Relaxed structures: Fm-3m PbS(100) on F-43m CdS(100)

2 cells of PbS(100) on 2 of CdS(100), with [010] along [001]; the film is strained by −1.4% and −1.4% in the plane and +0.6% along its normal. The learned potential PET-MAD placed the film on the substrate, for up to three pairs of terminations. DFT then relaxed up to 6 Å on each side of the interface, with the rest of the substrate held and the rest of the film rigid, and the same atoms of each slab alone.

The strained slab of Fm-3m PbS(100) alone (16 Pb and 16 S atoms), relaxed in r2SCAN+rVV10:
32
Lattice="4.1451 4.1451 0 -4.1451 4.1451 0 0 0 34.56" pbc="T T F"
Pb 0.297 2.07 6.833
Pb 0.297 6.215 6.833
S -1.775 4.15 6.899
S 2.371 4.15 6.899
S 0.298 2.076 9.63
S 0.298 6.221 9.63
Pb -1.777 4.149 9.684
Pb 2.368 4.149 9.684
Pb 0.293 2.076 12.794
S -1.779 4.148 12.794
S 2.366 4.148 12.794
Pb 0.293 6.221 12.794
S 0.293 2.076 15.785
Pb -1.779 4.148 15.785
Pb 2.366 4.148 15.785
S 0.293 6.221 15.785
Pb 0.293 2.076 18.776
S -1.779 4.148 18.776
S 2.366 4.148 18.776
Pb 0.293 6.221 18.776
S 0.293 2.076 21.767
Pb -1.779 4.148 21.767
Pb 2.366 4.148 21.767
S 0.293 6.221 21.767
Pb 0.297 2.076 24.875
S -1.774 4.148 24.93
S 2.371 4.148 24.93
Pb 0.296 6.221 24.875
S 0.296 2.078 27.662
Pb -1.777 4.144 27.727
Pb 2.368 4.144 27.727
S 0.296 6.223 27.662

The interface (16 Cd, 16 Pb and 32 S atoms), relaxed in r2SCAN+rVV10:
64
Lattice="4.1451 4.1451 0 -4.1451 4.1451 0 0 0 60.48" pbc="T T F"
S 1.972 4.136 6.529
Cd 2.097 2.537 8.287
Cd 2.101 5.748 8.275
S 0.008 2.068 9.69
S 0.016 6.221 9.687
Cd -4.126 4.144 11.164
Cd -0.021 4.146 11.159
S -2.072 4.145 12.617
S 2.072 4.145 12.617
Cd -2.072 2.072 14.082
Cd 2.073 2.073 14.082
S 0 2.072 15.548
S 0 6.218 15.548
Cd 0 0 17.013
Cd 0 4.145 17.013
S -2.072 4.145 18.479
S 2.072 4.145 18.479
Cd -2.072 2.072 19.944
Cd 2.072 2.072 19.944
S 0 2.072 21.41
S 0 6.218 21.41
Cd 0 0 22.875
Cd 0 4.145 22.875
S -2.072 4.145 24.341
S 2.072 4.145 24.341
Cd 2.064 2.085 25.775
Cd 2.065 6.198 25.798
S 0.006 2.104 27.278
S -0.022 6.244 27.277
Cd -3.741 4.216 28.673
Cd -0.433 4.218 28.677
S -2.089 3.744 30.345
Pb -2.126 5.338 33.047
Pb 2.017 5.446 33.041
S -0.032 3.32 33.137
S -0.078 7.466 33.126
Pb -0.038 3.31 35.934
S 2.016 5.407 35.868
Pb -0.075 7.455 35.929
S -2.129 5.361 35.959
S -0.056 3.304 38.994
Pb -2.129 5.377 38.994
Pb 2.016 5.377 38.994
S -0.056 7.449 38.994
Pb -0.056 3.304 41.984
S -2.129 5.377 41.984
S 2.016 5.377 41.984
Pb -0.056 7.449 41.984
S -0.056 3.304 44.975
Pb -2.129 5.377 44.975
Pb 2.016 5.377 44.975
S -0.056 7.449 44.975
Pb -0.056 3.304 47.966
S -2.129 5.377 47.966
S 2.016 5.377 47.966
Pb -0.056 7.449 47.966
S -0.051 3.304 51.129
Pb -2.126 5.377 51.074
Pb 2.019 5.377 51.074
S -0.051 7.449 51.129
Pb -0.054 3.3 53.926
S -2.126 5.379 53.861
S 2.019 5.379 53.861
Pb -0.054 7.445 53.926
